Relaxed point defects in Sr2ZrTiN4 (P4mm)

Each is one defect in a periodic cell, named by the atoms that it adds and removes. Nearby atoms may have rearranged, and its site needn't be the most stable one. Unless it was free, the lattice is the bulk crystal's, which may come from another functional.

Ti in place of one N atom (N31Sr16Ti9Zr8, charge +4, atomic moments summing to 0.8 μB), loosely relaxed in r2SCAN:
64
Lattice="-7.9152 -7.9152 0 7.9152 -7.9152 0 0 -7.9152 8.0288" pbc="T T T"
Sr 1.992 -6.139 0.8
Sr 1.945 -9.867 0.904
Sr -1.931 -9.775 0.944
N -0.505 -15.662 1.031
Sr 2.003 -13.755 0.998
Sr 5.792 -10.114 1.042
Sr -5.903 -10.033 0.995
Sr -1.984 -5.996 0.966
N -0.1 -4.013 1.025
N -3.963 -7.957 1.052
Sr -1.72 -13.3 1.164
N -3.918 -11.891 1.176
N 3.828 -11.837 1.179
N -0.008 -7.928 1.187
N 3.663 -8.031 1.34
N 0.118 -11.704 1.366
Zr -0.174 -15.79 3.01
Zr -3.999 -7.921 3.02
Zr -0.09 -4.05 3.03
Zr -3.978 -11.882 3.184
Zr 3.841 -11.832 3.192
Zr -0.004 -7.941 3.212
Zr 3.901 -7.909 3.282
Zr 0.072 -11.783 3.373
N -0.054 -17.806 3.732
N 3.763 -13.887 3.723
N -6.021 -11.915 3.863
N 5.849 -11.893 3.852
N -2.066 -7.922 3.87
N 0.116 -13.907 3.971
N -1.988 -11.814 4.02
N -0.078 -5.959 4.026
N -1.973 -15.812 4.105
N -3.96 -13.805 4.129
N -4.148 -9.812 4.068
N 3.933 -9.878 4.168
N 1.949 -7.883 4.172
N -0.057 -9.839 4.348
Ti 1.771 -17.993 4.392
N 1.983 -11.901 4.484
Ti -2.004 -17.813 4.597
Ti -5.971 -13.849 4.642
Ti 5.899 -13.814 4.568
Ti 2.056 -13.903 4.664
Ti -1.981 -13.819 4.661
Ti -2.13 -9.792 4.653
Ti 1.968 -9.859 4.826
Ti 3.239 -16.629 5.924
N 1.892 -17.872 6.332
N 2.444 -14.813 6.293
N -1.886 -17.864 6.414
N 5.996 -13.554 6.359
N -2.62 -9.664 6.445
Sr 0.004 -19.792 6.522
Sr -0.118 -15.863 6.509
Sr -3.954 -15.812 6.543
N -5.985 -13.773 6.468
N -1.93 -13.784 6.468
Sr -4.023 -11.995 6.572
Sr -0.139 -11.729 6.558
Sr 4.046 -11.738 6.569
N 1.99 -9.776 6.623
Sr 0.207 -7.812 6.556
Sr 5.125 -15.417 7.581

Ti in place of one N atom (N31Sr16Ti9Zr8, charge +6, atomic moments summing to 0.5 μB), relaxed in r2SCAN:
64
Lattice="-7.9152 -7.9152 0 7.9152 -7.9152 0 0 -7.9152 8.0288" pbc="T T T"
Sr -1.878 -13.852 0.898
Sr 1.862 -13.853 0.909
Sr -5.899 -9.876 0.887
Sr -2.043 -9.912 0.887
Sr 2.016 -9.912 0.89
Sr 5.872 -9.879 0.888
N -0.004 -7.504 0.927
N -0.004 -4.37 0.927
N -0.001 -15.91 1.091
N -0.001 -11.794 1.09
Sr -2.503 -5.937 1.115
Sr 2.492 -5.938 1.105
N -3.812 -11.882 1.19
N 3.806 -11.871 1.181
N -4.109 -7.919 1.182
N 4.104 -7.909 1.19
Zr -0.009 -7.774 3.03
Zr -0.009 -4.1 3.031
Zr -0.011 -15.954 3.073
Zr -0.01 -11.75 3.073
Zr -3.86 -11.884 3.196
Zr 3.842 -11.879 3.188
Zr -4.073 -7.911 3.189
Zr 4.055 -7.906 3.196
N -0.01 -17.911 3.829
N -5.919 -11.937 3.825
N 5.893 -11.935 3.831
N -0.011 -9.793 3.829
N -2.022 -7.855 3.831
N 1.996 -7.852 3.825
N -3.968 -9.897 3.982
N 3.948 -9.893 3.982
N -1.848 -15.739 4.117
N 1.827 -15.743 4.109
N -1.847 -11.966 4.116
N 1.827 -11.962 4.109
N -0.015 -5.937 4.074
N -3.875 -13.853 4.248
N 3.85 -13.852 4.219
Ti -1.993 -17.92 4.544
Ti 1.967 -17.921 4.543
Ti -1.994 -9.785 4.544
Ti 1.968 -9.784 4.541
Ti -5.918 -13.852 4.631
Ti 5.892 -13.852 4.628
Ti -2.021 -13.852 4.79
Ti 2 -13.852 4.778
Sr -0.013 -16.268 6.323
Sr -0.013 -11.436 6.323
N 1.966 -9.754 6.349
N -1.987 -17.952 6.353
N 1.966 -17.951 6.351
N -5.936 -13.852 6.434
N 5.894 -13.853 6.43
N -1.988 -9.753 6.353
Sr -0.018 -19.883 6.511
Sr -4.02 -15.865 6.544
Sr 3.993 -15.874 6.542
Sr -4.02 -11.84 6.543
Sr 3.993 -11.83 6.543
Sr -0.017 -7.823 6.511
N -1.627 -13.852 6.665
N 1.592 -13.852 6.654
Ti -0.012 -13.852 7.829

Ti in place of one Sr atom (N32Sr15Ti9Zr8, charge +2), loosely relaxed in r2SCAN:
64
Lattice="-7.9152 -7.9152 0 7.9152 -7.9152 0 0 -7.9152 8.0288" pbc="T T T"
Ti 1.458 -13.857 0.639
Sr -2.069 -13.85 0.964
Sr 5.845 -9.997 0.979
Sr -5.887 -9.903 0.971
Sr 2.037 -9.884 0.97
Sr -2.069 -9.791 0.988
Sr -2.048 -5.939 0.974
Sr 1.954 -5.935 0.975
N 0.388 -15.378 1.091
N 0.382 -12.339 1.092
N -3.944 -11.888 1.202
N 4.029 -11.808 1.167
N -3.892 -7.981 1.168
N 0.027 -7.948 1.188
N 3.97 -7.902 1.203
N 0.024 -3.926 1.188
Zr 0.084 -15.732 3.181
Zr 0.084 -11.974 3.179
Zr -3.974 -11.898 3.226
Zr 3.947 -11.885 3.187
Zr -3.969 -7.902 3.189
Zr 0.004 -7.927 3.198
Zr 3.942 -7.892 3.227
Zr 0.005 -3.946 3.198
N 0.014 -17.757 3.939
N -1.945 -15.786 3.921
N -1.946 -11.919 3.918
N 0.014 -9.946 3.94
N 5.937 -11.852 4.048
N -3.966 -9.91 4.031
N 3.951 -9.878 4.035
N -1.979 -7.935 4.047
N 1.983 -15.822 4.106
N 3.978 -13.851 4.067
N 1.984 -11.879 4.101
N 0.013 -5.937 4.122
N -4.014 -13.852 4.217
N 0.028 -13.851 4.154
N -5.962 -11.904 4.162
N 1.954 -7.885 4.158
Ti -1.979 -17.776 4.621
Ti -1.979 -9.928 4.615
Ti 1.969 -17.806 4.672
Ti -1.996 -13.852 4.679
Ti 2.02 -13.851 4.707
Ti 5.924 -13.851 4.674
Ti 1.969 -9.898 4.672
Ti -6.002 -13.852 4.768
N -1.958 -9.93 6.447
Sr -0.062 -19.739 6.511
N -1.959 -17.776 6.453
N 1.951 -17.801 6.493
Sr 3.95 -15.839 6.549
N -1.984 -13.85 6.497
N 2.026 -13.851 6.523
N 5.906 -13.852 6.494
Sr 3.949 -11.867 6.548
N 1.953 -9.902 6.493
Sr -0.065 -7.968 6.505
Sr -4.001 -15.822 6.598
Sr 0.004 -15.81 6.583
Sr -4.002 -11.881 6.6
Sr 0.005 -11.894 6.581
N -6.112 -13.856 6.759
